Relaxed surfaces of Pd5GeSb (P63cm)

Miller indices refer to the conventional cell with roughly a = 7.5 Å, c = 13.7 Å. A slab's termination, or an adsorbate's site, needn't be the most stable one. Unless it was free, the lattice is the bulk crystal's, which may come from another functional.

A (10-10) slab (12 Ge, 60 Pd and 12 Sb atoms), relaxed in r2SCAN with the first 28 atoms held:
84
Lattice="7.4363 0 0 0 14.0769 0 0 0 25.5584" pbc="T T F"
Pd 2.805 1.704 11.141
Pd 4.631 8.743 11.141
Pd 2.571 4.53 11.546
Pd 4.865 11.569 11.546
Sb 4.958 0.247 11.707
Pd 0 1.354 11.706
Ge 0 4.058 11.706
Sb 2.478 7.285 11.707
Pd 0 8.392 11.706
Ge 0 11.096 11.706
Pd 5.094 5.979 11.942
Pd 2.342 13.018 11.942
Pd 5.115 3.094 11.978
Pd 2.321 10.133 11.978
Pd 1.397 3.094 13.58
Pd 1.376 5.979 13.616
Pd 6.04 10.133 13.58
Pd 6.06 13.018 13.616
Sb 1.24 0.247 13.851
Pd 3.718 1.354 13.853
Ge 3.718 4.058 13.853
Sb 6.196 7.285 13.851
Pd 3.718 8.392 13.853
Ge 3.718 11.096 13.853
Pd 6.289 4.53 14.013
Pd 1.147 11.569 14.013
Pd 6.523 1.704 14.417
Pd 0.913 8.743 14.417
Sb 4.936 0.278 7.124
Sb 2.5 7.316 7.124
Pd 5.09 3.136 7.287
Pd 2.347 10.175 7.287
Pd 2.58 4.439 7.44
Pd 5.547 5.904 7.37
Pd 4.856 11.478 7.44
Pd 1.889 12.942 7.37
Pd 0.016 1.506 7.512
Ge 7.386 4.043 7.456
Pd 7.421 8.545 7.512
Ge 0.05 11.082 7.456
Pd 2.867 1.614 8.04
Pd 4.57 8.652 8.04
Pd 0.812 6.013 8.763
Pd 6.625 13.051 8.763
Ge 3.676 3.539 9.501
Pd 3.629 6.177 9.454
Ge 3.76 10.578 9.501
Pd 3.808 13.216 9.454
Sb 1.234 0.253 9.594
Pd 5.477 1.598 9.551
Pd 1.017 3.179 9.564
Sb 6.203 7.291 9.594
Pd 1.959 8.637 9.551
Pd 6.42 10.217 9.564
Pd 6.005 4.493 9.705
Pd 1.432 11.531 9.705
Pd 2.286 4.493 15.853
Pd 5.15 11.531 15.853
Sb 4.952 0.253 15.964
Pd 1.759 1.598 16.007
Pd 4.735 3.179 15.994
Sb 2.484 7.291 15.964
Pd 5.677 8.637 16.007
Pd 2.702 10.217 15.994
Ge 7.394 3.539 16.057
Pd 7.347 6.177 16.105
Ge 0.042 10.578 16.057
Pd 0.089 13.216 16.105
Pd 4.53 6.013 16.796
Pd 2.906 13.051 16.796
Pd 6.585 1.614 17.518
Pd 0.852 8.652 17.518
Pd 3.734 1.506 18.046
Pd 3.703 8.545 18.046
Ge 3.668 4.043 18.102
Pd 6.298 4.439 18.118
Ge 3.769 11.082 18.102
Pd 1.138 11.478 18.118
Pd 1.829 5.904 18.189
Pd 5.607 12.942 18.189
Pd 1.372 3.136 18.272
Pd 6.065 10.175 18.272
Sb 1.218 0.278 18.434
Sb 6.218 7.316 18.434

A (0001) slab (6 Ge, 30 Pd and 6 Sb atoms), relaxed in r2SCAN with the first 17 atoms held:
42
Lattice="7.4363 0 0 -3.7182 6.44 0 0 0 27.2877" pbc="T T F"
Ge 3.718 2.147 10.951
Ge 0 4.293 10.951
Pd 5.143 0 11.423
Pd 1.147 1.986 11.423
Pd -2.571 4.454 11.423
Pd 2.752 0 12.872
Pd -1.376 2.383 12.872
Pd 2.342 4.057 12.872
Pd 0 0 13.109
Sb 4.956 0 14.178
Sb 1.24 2.148 14.178
Sb -2.478 4.292 14.178
Pd 3.718 2.147 15.285
Pd 0 4.293 15.285
Pd 1.827 0 15.636
Pd -0.913 1.582 15.636
Pd 2.805 4.858 15.636
Sb 2.707 0 7.218
Sb -1.354 2.344 7.218
Sb 2.365 4.096 7.218
Pd 3.718 2.147 8.367
Pd 0 4.293 8.367
Pd 5.683 0 8.464
Pd 0.877 1.519 8.464
Pd -2.841 4.921 8.464
Pd 2.741 0 10.016
Pd -1.371 2.374 10.016
Pd 2.348 4.066 10.016
Ge 0 0 10.332
Pd 4.581 0 16.944
Pd 1.428 2.473 16.944
Pd -2.291 3.967 16.944
Ge 0 0 17.43
Pd 2.288 0 18.408
Pd -1.144 1.982 18.408
Pd 2.574 4.458 18.408
Ge 3.718 2.147 18.511
Ge 0 4.293 18.511
Pd 4.722 0 19.645
Pd 1.357 2.351 19.645
Pd -2.361 4.089 19.645
Pd 0 0 19.905

A (10-11) slab (12 Ge, 60 Pd and 12 Sb atoms), relaxed in r2SCAN with the first 32 atoms held:
84
Lattice="7.4363 0 0 3.7182 15.4801 0 0 0 26.0465" pbc="T T F"
Pd 7.436 5.845 10.898
Pd 6.06 10.846 11.086
Pd 6.012 1.441 11.244
Pd 2.321 7.542 11.375
Sb 8.676 12.132 11.415
Pd 6.523 13.693 11.507
Pd 4.631 5.929 11.558
Pd 0.966 2.758 11.847
Pd 3.718 2.974 11.945
Pd 3.718 13.139 11.874
Ge 7.436 8.304 12.023
Sb 6.199 3.946 12.39
Pd 4.865 8.667 12.366
Pd 9.779 10.15 12.608
Pd 8.833 14.608 12.846
Ge 7.436 0.118 12.999
Pd 1.892 5.271 12.996
Pd 2.571 0.614 13.05
Sb 4.958 11.24 13.365
Pd 6.512 6.535 13.575
Ge 3.718 6.921 13.751
Pd 7.436 12.246 13.827
Pd 5.094 1.767 14.014
Pd 8.861 7.841 14.172
Sb 2.478 3.052 14.343
Pd 5.115 13.942 14.303
Pd 4.631 4.613 14.435
Pd 10.241 12.33 14.486
Pd 7.436 4.059 14.803
Pd 6.47 9.159 14.775
Pd 3.718 9.374 14.873
Ge 7.436 14.705 14.951
Pd 5.627 8.171 7.211
Sb 8.795 13.989 7.503
Pd 2.643 9.274 7.884
Ge 7.518 9.58 7.91
Pd 3.734 14.96 8.165
Sb 6.066 5.899 8.397
Pd 5.078 10.461 8.518
Pd 5.087 1.15 8.569
Pd 8.368 7.252 8.659
Pd 6.608 14.887 8.698
Pd 7.939 4.117 8.763
Pd 7.406 12.025 8.775
Pd 10.125 11.907 8.887
Pd 3.701 6.885 8.958
Ge 7.403 1.808 9.134
Pd 2.529 2.209 9.43
Sb 4.97 12.966 9.421
Pd 5.207 3.741 9.627
Pd 6.057 8.184 9.941
Ge 3.666 9.216 10.138
Pd 9.195 14.335 10.108
Sb 2.546 4.838 10.227
Pd 8.511 9.733 10.171
Pd 0.967 0.125 10.686
Ge 3.694 0.548 10.82
Sb 8.685 10.317 15.323
Pd 10.141 15.099 15.254
Pd 2.306 5.539 15.685
Pd 2 0.93 15.756
Ge 7.436 6.477 15.87
Pd 5.391 11.603 15.928
Pd 4.739 7.033 16.058
Sb 6.197 2.204 16.421
Pd 8.258 12.904 16.383
Ge 3.679 13.309 16.736
Pd 3.74 3.094 16.814
Pd 2.114 8.221 16.963
Pd 4.536 0.253 17.222
Pd 6.036 4.84 17.181
Pd 1.009 3.162 17.301
Pd 5.943 14.134 17.331
Pd 2.69 11.053 17.429
Sb 4.742 9.383 17.485
Pd 7.357 10.418 17.586
Ge 3.671 5.438 17.709
Pd 7.419 0.272 17.765
Pd 6.838 7.765 17.773
Pd 8.686 5.769 18.131
Sb 2.389 1.188 18.438
Pd 5.056 11.864 18.655
Ge 7.388 12.618 18.704
Pd 9.628 13.604 18.654
